Relaxed structures from a DFT study of interstitial Li at the coherent twin boundary on (111) in CdTe (F-43m)

They can include metastable forms and reference structures, such as a clean host or a free molecule. Learned potentials proposed many of the starting structures, and made any amorphous part.

A guest at one site (Cd120LiTe120, charge +1), relaxed in r2SCAN:
241
Lattice="13.9106 -8.0313 0 0 16.0625 0 0 0 37.8799" pbc="T T T"
Te 6.958 -4.002 2.827
Te 11.586 -4.006 2.812
Te 0.005 0 2.827
Te 4.637 0.006 2.825
Te 9.269 0 2.827
Te 2.326 4.021 2.827
Te 6.948 4.021 2.827
Te 11.598 4.025 2.812
Te 0 8.037 2.819
Te 4.637 8.03 2.812
Te 9.274 8.037 2.819
Te 2.316 12.06 2.827
Cd 13.907 -5.346 3.723
Cd 9.278 2.686 3.723
Cd 4.637 10.71 3.723
Cd 9.275 -5.351 3.753
Cd 2.325 -1.329 3.767
Cd 6.949 -1.329 3.767
Cd 11.595 -1.332 3.753
Cd 4.637 2.676 3.767
Cd 2.317 6.701 3.753
Cd 6.957 6.701 3.753
Cd 11.59 6.699 3.753
Cd -0.001 10.712 3.753
Te 9.264 -5.34 6.602
Te 13.857 -5.317 6.58
Te 2.34 -1.32 6.635
Te 6.934 -1.32 6.635
Te 11.58 -1.328 6.602
Te 4.637 2.658 6.635
Te 9.328 2.714 6.58
Te 2.321 6.686 6.602
Te 6.954 6.686 6.602
Te 11.604 6.703 6.602
Te 0.01 10.722 6.602
Te 4.637 10.652 6.58
Cd 2.226 1.398 7.502
Cd 7.049 1.398 7.502
Cd 4.637 13.284 7.502
Cd 9.27 -2.668 7.559
Cd 13.902 -2.647 7.556
Cd 11.617 1.34 7.555
Cd 4.637 5.355 7.558
Cd 9.283 5.384 7.556
Cd 2.302 9.357 7.556
Cd 6.972 9.357 7.556
Cd 11.568 9.372 7.556
Cd 0.005 13.394 7.559
Li 4.637 0.006 9.273
Te 9.295 -2.683 10.404
Te 4.637 -2.646 10.393
Te 2.34 1.332 10.393
Te 6.934 1.332 10.393
Te 11.587 1.329 10.401
Te 13.889 5.348 10.404
Te 0.016 5.363 10.401
Te 4.637 5.385 10.404
Te 9.258 5.363 10.401
Te 2.308 9.388 10.401
Te 6.966 9.388 10.401
Te 11.598 9.361 10.401
Cd 9.289 -5.355 11.376
Cd 13.866 -5.322 11.377
Cd 7.014 -1.366 11.409
Cd 11.606 -1.342 11.376
Cd 9.319 2.709 11.378
Cd 13.895 2.676 11.376
Cd 4.637 2.751 11.409
Cd 2.32 6.716 11.376
Cd 6.954 6.716 11.376
Cd 11.578 6.689 11.376
Cd 4.637 10.662 11.377
Cd 2.26 14.696 11.409
Te 9.282 -5.351 14.202
Te 2.317 -1.334 14.218
Te 6.957 -1.334 14.218
Te 11.599 -1.338 14.202
Te 0.014 2.675 14.196
Te 4.637 2.685 14.217
Te 9.26 2.675 14.196
Te 13.902 2.68 14.202
Te 2.32 6.708 14.202
Te 6.954 6.708 14.202
Te 11.585 6.693 14.202
Te 4.637 10.731 14.196
Cd 6.968 -4.018 15.164
Cd 11.602 -4.015 15.157
Cd 4.637 0.006 15.167
Cd 9.287 -0.001 15.164
Cd 2.318 4.037 15.164
Cd 6.956 4.037 15.164
Cd 11.582 4.016 15.157
Cd 0 8.037 15.166
Cd 4.637 8.049 15.157
Cd 9.274 8.037 15.166
Cd 13.897 8.031 15.164
Cd 2.306 12.045 15.164
Te 6.956 -4.011 17.99
Te 11.596 -4.012 17.985
Te -0.001 0.006 17.99
Te 4.637 0.006 17.992
Te 9.275 0.006 17.99
Te 2.318 4.023 17.99
Te 6.956 4.023 17.99
Te 11.588 4.019 17.985
Te 0 8.037 17.993
Te 4.637 8.042 17.985
Te 9.274 8.037 17.993
Te 2.317 12.052 17.99
Cd 11.591 -6.687 18.946
Cd 4.637 -2.673 18.943
Cd 9.278 -2.674 18.94
Cd 2.317 1.346 18.943
Cd 6.957 1.345 18.943
Cd 11.593 1.345 18.946
Cd 0 5.361 18.946
Cd 4.637 5.365 18.94
Cd 9.274 5.361 18.946
Cd 13.906 5.358 18.94
Cd 2.318 9.375 18.946
Cd 6.955 9.375 18.946
Te 11.592 -6.687 21.776
Te 4.637 -2.671 21.773
Te 9.275 -2.672 21.771
Te 2.318 1.344 21.773
Te 6.955 1.344 21.773
Te 11.592 1.344 21.776
Te 0 5.36 21.776
Te 4.637 5.361 21.771
Te 9.273 5.36 21.776
Te 2.318 9.376 21.776
Te 6.955 9.376 21.776
Te -0.001 13.391 21.771
Cd 9.274 -5.348 22.724
Cd 2.317 -1.333 22.722
Cd 6.956 -1.333 22.722
Cd 11.592 -1.333 22.724
Cd 0 2.683 22.725
Cd 4.637 2.684 22.722
Cd 9.273 2.683 22.725
Cd 2.319 6.698 22.724
Cd 6.955 6.698 22.724
Cd 11.592 6.698 22.724
Cd 0 10.715 22.724
Cd 4.637 10.715 22.725
Te 9.274 -5.348 25.558
Te 2.318 -1.333 25.556
Te 6.956 -1.333 25.556
Te 11.592 -1.333 25.558
Te 0 2.683 25.559
Te 4.637 2.683 25.556
Te 9.273 2.683 25.559
Te 2.319 6.698 25.558
Te 6.955 6.698 25.558
Te 11.592 6.698 25.558
Te 0 10.715 25.558
Te 4.637 10.715 25.559
Cd 6.955 -4.009 26.508
Cd 11.592 -4.01 26.508
Cd 0 0.005 26.508
Cd 4.637 0.006 26.505
Cd 9.273 0.005 26.508
Cd 2.319 4.021 26.508
Cd 6.955 4.021 26.508
Cd 11.591 4.021 26.508
Cd 0 8.037 26.507
Cd 4.637 8.037 26.508
Cd 9.273 8.037 26.507
Cd 2.318 12.053 26.508
Te 4.637 0.006 29.348
Te 6.956 -4.01 29.352
Te 11.592 -4.01 29.352
Te 0 0.006 29.352
Te 9.274 0.006 29.352
Te 2.319 4.022 29.352
Te 6.955 4.022 29.352
Te 11.592 4.021 29.352
Te 0 8.037 29.35
Te 4.637 8.038 29.352
Te 9.274 8.037 29.35
Te 2.318 12.053 29.352
Cd 9.274 -5.349 30.293
Cd 2.319 -1.332 30.292
Cd 6.954 -1.332 30.292
Cd 11.593 -1.333 30.293
Cd 0 2.683 30.293
Cd 4.637 2.682 30.292
Cd 9.273 2.683 30.293
Cd 2.318 6.699 30.293
Cd 6.955 6.699 30.293
Cd 11.592 6.699 30.293
Cd 0 10.714 30.293
Cd 4.637 10.715 30.293
Te 9.275 -5.349 33.135
Te 2.319 -1.332 33.134
Te 6.954 -1.332 33.134
Te 11.594 -1.334 33.135
Te 0.001 2.683 33.135
Te 4.637 2.682 33.134
Te 9.273 2.683 33.135
Te 13.909 2.682 33.135
Te 2.318 6.7 33.135
Te 6.955 6.7 33.135
Te 11.591 6.698 33.135
Te 4.637 10.715 33.135
Cd 11.594 -6.688 34.073
Cd 4.637 -2.671 34.073
Cd 9.273 -2.671 34.067
Cd 2.318 1.344 34.073
Cd 6.955 1.344 34.073
Cd 11.591 1.343 34.073
Cd 0.002 5.36 34.073
Cd 4.637 5.36 34.067
Cd 9.272 5.36 34.073
Cd 2.318 9.378 34.073
Cd 6.956 9.378 34.073
Cd 0.001 13.392 34.067
Te 11.595 -6.689 36.919
Te 4.637 -2.671 36.92
Te 9.273 -2.671 36.914
Te 2.319 1.344 36.92
Te 6.955 1.344 36.92
Te 11.589 1.342 36.919
Te 0.004 5.359 36.919
Te 4.637 5.359 36.914
Te 9.27 5.359 36.919
Te 2.318 9.38 36.919
Te 6.956 9.38 36.919
Te 0.001 13.392 36.914
Cd 11.591 -4.009 37.843
Cd 11.593 4.022 37.843
Cd 0 8.037 37.849
Cd 4.637 8.036 37.843
Cd 9.274 8.037 37.849
Cd 6.957 -4.006 37.855
Cd 0.003 0.003 37.855
Cd 4.637 0.006 37.85
Cd 9.271 0.003 37.855
Cd 2.323 4.021 37.855
Cd 6.951 4.021 37.855
Cd 2.317 12.057 37.855

A guest at one site (Cd120LiTe120, charge +1), relaxed in r2SCAN:
241
Lattice="13.9106 -8.0313 0 0 16.0625 0 0 0 37.8799" pbc="T T T"
Te 6.957 -4.014 2.829
Te 11.592 -4.015 2.827
Te -0.001 0 2.828
Te 4.638 0 2.828
Te 9.273 -0.002 2.829
Te 2.318 4.017 2.828
Te 6.955 4.016 2.827
Te 11.59 4.017 2.829
Te 0.002 8.032 2.829
Te 4.634 8.032 2.829
Te 9.274 8.029 2.829
Te 2.318 12.047 2.827
Cd 2.318 -1.339 3.76
Cd 6.954 -1.338 3.77
Cd 11.595 -1.338 3.763
Cd -0.001 2.678 3.76
Cd 4.637 2.678 3.76
Cd 9.272 2.675 3.763
Cd 13.909 2.679 3.763
Cd 2.318 6.692 3.77
Cd 6.952 6.693 3.763
Cd 11.593 6.693 3.77
Cd 4.638 10.711 3.763
Cd 9.274 10.706 3.763
Te 2.319 -1.338 6.609
Te 6.955 -1.338 6.619
Te 11.598 -1.338 6.61
Te 0 2.678 6.609
Te 4.637 2.678 6.609
Te 9.272 2.673 6.61
Te 13.908 2.682 6.61
Te 2.319 6.692 6.619
Te 6.95 6.693 6.61
Te 11.593 6.693 6.619
Te 4.64 10.713 6.61
Te 9.277 10.704 6.61
Cd 9.28 -2.68 7.538
Cd 2.319 1.339 7.537
Cd 11.593 1.339 7.548
Cd 9.269 5.351 7.538
Cd 2.319 9.376 7.538
Cd 6.956 9.37 7.548
Cd 11.596 -6.691 7.554
Cd 4.634 -2.675 7.554
Cd 6.952 1.341 7.554
Cd 0.001 5.351 7.554
Cd 4.637 5.351 7.554
Cd 0.004 13.388 7.554
Te 11.601 -6.684 10.414
Te 9.287 -2.684 10.393
Te 13.908 -2.687 10.414
Te 2.319 1.339 10.398
Te 6.949 1.347 10.414
Te 11.593 1.339 10.404
Te 4.641 5.344 10.414
Te 9.263 5.348 10.393
Te 2.319 9.384 10.393
Te 6.956 9.37 10.404
Te 0.012 13.388 10.414
Te 4.627 13.388 10.414
Cd 6.964 -1.343 11.291
Cd 11.593 -1.334 11.342
Cd 9.278 2.676 11.342
Cd 13.908 2.675 11.342
Cd 2.319 6.702 11.291
Cd 6.957 6.697 11.342
Cd 11.586 6.689 11.291
Cd 4.641 10.707 11.342
Cd 9.271 10.707 11.342
Cd 2.319 -1.323 11.353
Cd 0.014 2.67 11.353
Cd 4.625 2.67 11.354
Te 7.051 -1.393 14.149
Te 11.499 6.638 14.149
Te 2.32 6.803 14.149
Te 9.299 -5.367 14.189
Te 11.617 -1.352 14.189
Te 2.32 -1.286 14.228
Te 0.046 2.652 14.229
Te 4.593 2.652 14.229
Te 9.251 2.665 14.189
Te 6.933 6.679 14.189
Te 0.002 10.736 14.189
Te 4.638 10.736 14.189
Cd 4.798 -0.092 15.079
Cd 2.32 4.201 15.079
Cd 13.752 7.939 15.079
Cd 11.606 -4.022 15.155
Cd 9.32 0.002 15.157
Cd 13.888 0.039 15.157
Cd 6.944 4.009 15.155
Cd 11.572 3.976 15.157
Cd 9.229 8.033 15.157
Cd 4.662 8.07 15.157
Cd 6.978 12.007 15.157
Cd 2.32 12.062 15.155
Li 2.319 1.339 16.093
Te 0.043 0.024 17.948
Te 4.597 0.024 17.948
Te 2.32 3.969 17.948
Te 6.951 -4.011 17.987
Te 11.587 -4.012 17.984
Te 9.268 0.003 17.987
Te 6.963 4.02 17.984
Te 11.599 4.021 17.987
Te 0.003 8.024 17.987
Te 4.637 8.024 17.987
Te 9.282 8.034 17.987
Te 2.32 12.04 17.984
Cd 11.6 -6.683 18.929
Cd 9.267 -2.672 18.947
Cd 13.907 -2.687 18.929
Cd 6.95 1.348 18.929
Cd 11.594 1.339 18.946
Cd 4.643 5.344 18.929
Cd 9.283 5.359 18.947
Cd 2.32 9.361 18.947
Cd 6.957 9.37 18.946
Cd 0.013 13.386 18.929
Cd 4.627 13.386 18.929
Cd 2.32 1.339 19.13
Te 4.643 -2.67 21.76
Te 9.279 -2.679 21.775
Te 6.953 1.331 21.76
Te 11.593 1.339 21.774
Te 0.009 5.355 21.759
Te 4.629 5.355 21.759
Te 9.271 5.352 21.775
Te 13.906 5.361 21.759
Te 2.319 9.375 21.774
Te 6.956 9.37 21.774
Te 11.596 9.362 21.759
Te 2.319 1.339 21.888
Cd 6.962 -1.342 22.733
Cd 11.598 -1.339 22.723
Cd 9.271 2.673 22.723
Cd 2.319 6.7 22.733
Cd 6.951 6.692 22.723
Cd 11.587 6.689 22.733
Cd -0.001 10.714 22.723
Cd 4.64 10.714 22.723
Cd 9.278 10.704 22.723
Cd 13.872 -5.331 22.753
Cd 4.677 2.7 22.754
Cd 2.319 14.679 22.753
Te 9.276 -5.355 25.554
Te 13.905 -5.351 25.576
Te 6.957 -1.339 25.559
Te 11.595 -1.34 25.554
Te 4.643 2.68 25.576
Te 9.272 2.676 25.554
Te 2.319 6.695 25.559
Te 6.953 6.691 25.554
Te 11.591 6.692 25.56
Te 0 10.711 25.554
Te 4.637 10.711 25.554
Te 2.319 14.718 25.576
Cd 11.585 -4.011 26.526
Cd 4.641 -0.002 26.521
Cd 9.278 0 26.514
Cd 13.909 0.003 26.514
Cd 2.319 4.021 26.521
Cd 6.963 4.02 26.526
Cd 11.59 4.012 26.514
Cd 4.639 8.035 26.514
Cd 9.27 8.031 26.514
Cd 13.906 8.029 26.521
Cd 2.319 12.038 26.526
Cd 6.957 12.044 26.514
Te 6.955 -4.016 29.351
Te 11.589 -4.014 29.361
Te -0.001 0 29.357
Te 4.637 0 29.357
Te 9.274 0 29.351
Te 2.318 4.016 29.357
Te 6.957 4.017 29.361
Te 11.592 4.015 29.351
Te -0.001 8.032 29.351
Te 4.637 8.032 29.351
Te 9.273 8.032 29.351
Te 2.318 12.044 29.361
Cd 2.318 -1.339 30.305
Cd 6.957 -1.34 30.303
Cd 11.592 -1.336 30.305
Cd -0.001 2.678 30.306
Cd 4.637 2.678 30.305
Cd 9.276 2.676 30.305
Cd 13.908 2.676 30.305
Cd 2.318 6.695 30.303
Cd 6.955 6.696 30.306
Cd 11.59 6.692 30.303
Cd 4.639 10.707 30.305
Cd 9.271 10.707 30.305
Te 9.272 -5.355 33.14
Te 2.318 -1.338 33.141
Te 6.955 -1.339 33.138
Te 11.592 -1.337 33.14
Te -0.001 2.677 33.141
Te 4.636 2.677 33.141
Te 9.274 2.676 33.14
Te 13.909 2.677 33.14
Te 2.318 6.694 33.138
Te 6.954 6.694 33.14
Te 11.591 6.692 33.138
Te 4.637 10.708 33.14
Cd 11.591 -6.693 34.084
Cd 4.637 -2.677 34.084
Cd 9.273 -2.677 34.083
Cd 2.318 1.339 34.085
Cd 6.955 1.338 34.084
Cd 11.591 1.339 34.088
Cd 0 5.355 34.084
Cd 4.636 5.355 34.084
Cd 9.273 5.354 34.083
Cd 13.909 5.354 34.084
Cd 2.318 9.37 34.083
Cd 6.955 9.37 34.088
Te 11.591 -6.693 36.924
Te 4.637 -2.677 36.924
Te 9.273 -2.677 36.923
Te 2.318 1.339 36.925
Te 6.955 1.338 36.924
Te 11.591 1.339 36.927
Te -0.001 5.355 36.924
Te 4.636 5.355 36.924
Te 9.273 5.354 36.923
Te 2.318 9.37 36.923
Te 6.955 9.37 36.927
Te -0.001 13.385 36.924
Cd 6.955 -4.014 37.865
Cd 11.592 -4.016 37.863
Cd -0.001 0 37.864
Cd 4.637 0 37.864
Cd 9.273 -0.001 37.865
Cd 2.318 4.017 37.864
Cd 6.954 4.016 37.863
Cd 11.591 4.017 37.865
Cd 0 8.032 37.865
Cd 4.635 8.032 37.865
Cd 9.274 8.03 37.865
Cd 2.318 12.047 37.863

A guest at one site (Cd120LiTe120, charge +1), relaxed in r2SCAN:
241
Lattice="13.9106 -8.0313 0 0 16.0625 0 0 0 37.8799" pbc="T T T"
Te 6.932 -4 2.821
Te 11.498 -3.96 2.782
Te 9.249 0.014 2.821
Te 11.616 4.032 2.821
Te 7.05 4.071 2.782
Te 0.002 8.005 2.821
Te 4.636 8.005 2.821
Te 9.299 8.045 2.821
Te 2.319 11.94 2.782
Te 0.045 0.027 2.861
Te 4.593 0.027 2.861
Te 2.318 3.965 2.861
Cd 13.751 -5.261 3.711
Cd 4.796 2.77 3.711
Cd 2.319 14.542 3.711
Cd 6.943 -1.33 3.789
Cd 11.571 -1.296 3.788
Cd 13.887 2.64 3.788
Cd 9.32 2.677 3.788
Cd 2.319 6.679 3.789
Cd 6.977 6.735 3.788
Cd 11.605 6.701 3.789
Cd 4.661 10.671 3.788
Cd 9.228 10.708 3.788
Li 2.319 1.341 4.737
Te 9.281 -5.355 6.618
Te 2.319 -1.289 6.581
Te 6.96 -1.34 6.617
Te 11.597 -1.343 6.618
Te 0.043 2.653 6.58
Te 4.595 2.653 6.58
Te 9.268 2.676 6.618
Te 2.319 6.699 6.617
Te 6.951 6.689 6.618
Te 11.588 6.691 6.617
Te 0.002 10.715 6.618
Te 4.636 10.715 6.618
Cd 4.641 -2.668 7.565
Cd 9.281 -2.68 7.583
Cd 6.95 1.332 7.565
Cd 11.593 1.339 7.583
Cd 0.01 5.353 7.565
Cd 4.628 5.353 7.565
Cd 9.268 5.351 7.583
Cd 13.908 5.364 7.565
Cd 2.319 9.378 7.583
Cd 6.956 9.371 7.583
Cd 11.599 9.364 7.565
Cd 2.319 1.339 7.772
Te 11.595 -6.689 10.4
Te 4.634 -2.677 10.4
Te 9.271 -2.675 10.415
Te 6.955 1.342 10.4
Te 11.593 1.339 10.415
Te -0.001 5.351 10.4
Te 4.64 5.351 10.4
Te 9.278 5.356 10.415
Te 2.32 9.366 10.415
Te 6.956 9.37 10.415
Te 0.005 13.386 10.4
Te 2.32 1.339 10.533
Cd 9.274 -5.353 11.367
Cd 13.873 -5.332 11.402
Cd 6.951 -1.335 11.365
Cd 11.592 -1.339 11.367
Cd 4.676 2.699 11.402
Cd 9.275 2.679 11.367
Cd 2.32 6.687 11.365
Cd 6.958 6.693 11.367
Cd 11.599 6.696 11.365
Cd 0.002 10.707 11.368
Cd 4.637 10.707 11.368
Cd 2.32 14.68 11.402
Te 9.276 -5.355 14.197
Te 13.906 -5.351 14.223
Te 6.956 -1.338 14.194
Te 11.594 -1.339 14.197
Te 4.643 2.68 14.223
Te 9.274 2.677 14.197
Te 2.32 6.693 14.194
Te 6.955 6.692 14.197
Te 11.593 6.693 14.194
Te 0.001 10.71 14.197
Te 4.638 10.71 14.197
Te 2.32 14.718 14.223
Cd 6.957 -4.016 15.15
Cd 9.276 0 15.15
Cd 11.592 4.015 15.15
Cd 0.001 8.032 15.15
Cd 4.638 8.032 15.15
Cd 9.274 8.031 15.15
Cd 11.584 -4.01 15.165
Cd 4.644 -0.003 15.161
Cd 2.32 4.023 15.161
Cd 6.966 4.021 15.165
Cd 13.906 8.028 15.161
Cd 2.32 12.036 15.165
Te 6.956 -4.015 17.983
Te 11.59 -4.014 17.994
Te 0 -0.001 17.992
Te 4.639 -0.001 17.992
Te 9.274 0 17.983
Te 2.319 4.017 17.992
Te 6.959 4.017 17.994
Te 11.593 4.016 17.983
Te 0.001 8.031 17.983
Te 4.637 8.031 17.983
Te 9.275 8.031 17.983
Te 2.319 12.044 17.994
Cd 11.59 -6.693 18.937
Cd 4.639 -2.679 18.937
Cd 9.27 -2.675 18.938
Cd 2.319 1.339 18.937
Cd 6.958 1.338 18.937
Cd 11.593 1.339 18.932
Cd 0 5.357 18.937
Cd 4.638 5.356 18.937
Cd 9.278 5.357 18.938
Cd 2.319 9.365 18.938
Cd 6.956 9.37 18.932
Cd -0.001 13.384 18.937
Te 11.591 -6.693 21.773
Te 4.638 -2.677 21.773
Te 9.272 -2.676 21.774
Te 2.319 1.339 21.773
Te 6.956 1.339 21.773
Te 11.592 1.339 21.769
Te 0 5.355 21.773
Te 4.637 5.355 21.773
Te 9.275 5.355 21.774
Te 2.319 9.369 21.774
Te 6.955 9.37 21.769
Te -0.001 13.385 21.773
Cd 9.273 -5.354 22.716
Cd 2.318 -1.339 22.715
Cd 6.955 -1.338 22.719
Cd 11.592 -1.337 22.716
Cd -0.001 2.678 22.715
Cd 4.638 2.678 22.715
Cd 9.275 2.677 22.716
Cd 2.318 6.692 22.719
Cd 6.956 6.694 22.716
Cd 11.593 6.693 22.719
Cd 0 10.708 22.716
Cd 4.637 10.708 22.716
Te 9.273 -5.354 25.556
Te 2.318 -1.339 25.555
Te 6.955 -1.338 25.558
Te 11.592 -1.338 25.556
Te -0.001 2.678 25.555
Te 4.637 2.678 25.555
Te 9.274 2.677 25.556
Te 2.318 6.693 25.558
Te 6.955 6.694 25.556
Te 11.592 6.693 25.558
Te -0.001 10.709 25.556
Te 4.637 10.709 25.556
Cd 6.955 -4.016 26.502
Cd 11.591 -4.015 26.5
Cd 0 0.001 26.499
Cd 4.636 0.001 26.499
Cd 9.274 0.001 26.502
Cd 2.318 4.015 26.499
Cd 6.955 4.016 26.5
Cd 11.591 4.015 26.502
Cd -0.001 8.032 26.502
Cd 4.637 8.032 26.502
Cd 9.272 8.032 26.502
Cd 2.318 12.047 26.5
Te 11.591 -4.014 29.35
Te 0.001 0.002 29.348
Te 4.635 0.002 29.348
Te 2.318 4.015 29.348
Te 6.955 4.017 29.35
Te 2.318 12.047 29.35
Te 6.957 -4.016 29.351
Te 9.275 0 29.351
Te 11.59 4.015 29.351
Te -0.001 8.035 29.351
Te 4.636 8.035 29.351
Te 9.271 8.031 29.351
Cd 9.275 -5.355 30.289
Cd 13.909 -5.353 30.285
Cd 2.318 -1.339 30.285
Cd 6.954 -1.337 30.28
Cd 11.594 -1.338 30.289
Cd 4.637 2.679 30.285
Cd 9.271 2.676 30.289
Cd 2.318 6.693 30.28
Cd 6.952 6.693 30.289
Cd 11.592 6.694 30.28
Cd -0.001 10.712 30.289
Cd 4.637 10.712 30.289
Te 9.277 -5.356 33.137
Te 13.909 -5.352 33.133
Te 2.318 -1.339 33.133
Te 6.953 -1.336 33.127
Te 11.596 -1.339 33.137
Te 4.638 2.679 33.133
Te 9.269 2.675 33.137
Te 13.909 2.683 33.137
Te 2.318 6.692 33.127
Te 6.95 6.692 33.137
Te 11.593 6.695 33.127
Te 4.637 10.714 33.137
Cd 11.595 -6.696 34.071
Cd 4.638 -2.67 34.071
Cd 9.271 -2.675 34.055
Cd 2.318 1.34 34.053
Cd 6.951 1.335 34.071
Cd 11.592 1.34 34.065
Cd 0.005 5.354 34.071
Cd 4.63 5.354 34.071
Cd 9.275 5.357 34.055
Cd 13.908 5.361 34.071
Cd 2.318 9.368 34.055
Cd 6.955 9.371 34.065
Te 4.64 -2.666 36.925
Te 9.262 -2.669 36.905
Te 2.318 1.34 36.91
Te 6.947 1.332 36.925
Te 11.592 1.34 36.917
Te 0.01 5.353 36.925
Te 4.626 5.353 36.925
Te 9.285 5.362 36.905
Te 13.907 5.366 36.925
Te 2.318 9.358 36.905
Te 6.955 9.371 36.917
Te 11.599 9.363 36.925
Cd 11.585 -4.01 37.803
Cd 6.962 4.021 37.803
Cd 2.318 12.04 37.804
Cd 0.013 0.009 37.865
Cd 4.624 0.009 37.865
Cd 9.277 0.003 37.854
Cd 13.907 0.003 37.854
Cd 2.318 4.001 37.865
Cd 11.592 4.013 37.854
Cd 4.639 8.034 37.854
Cd 9.27 8.034 37.853
Cd 6.955 12.044 37.854
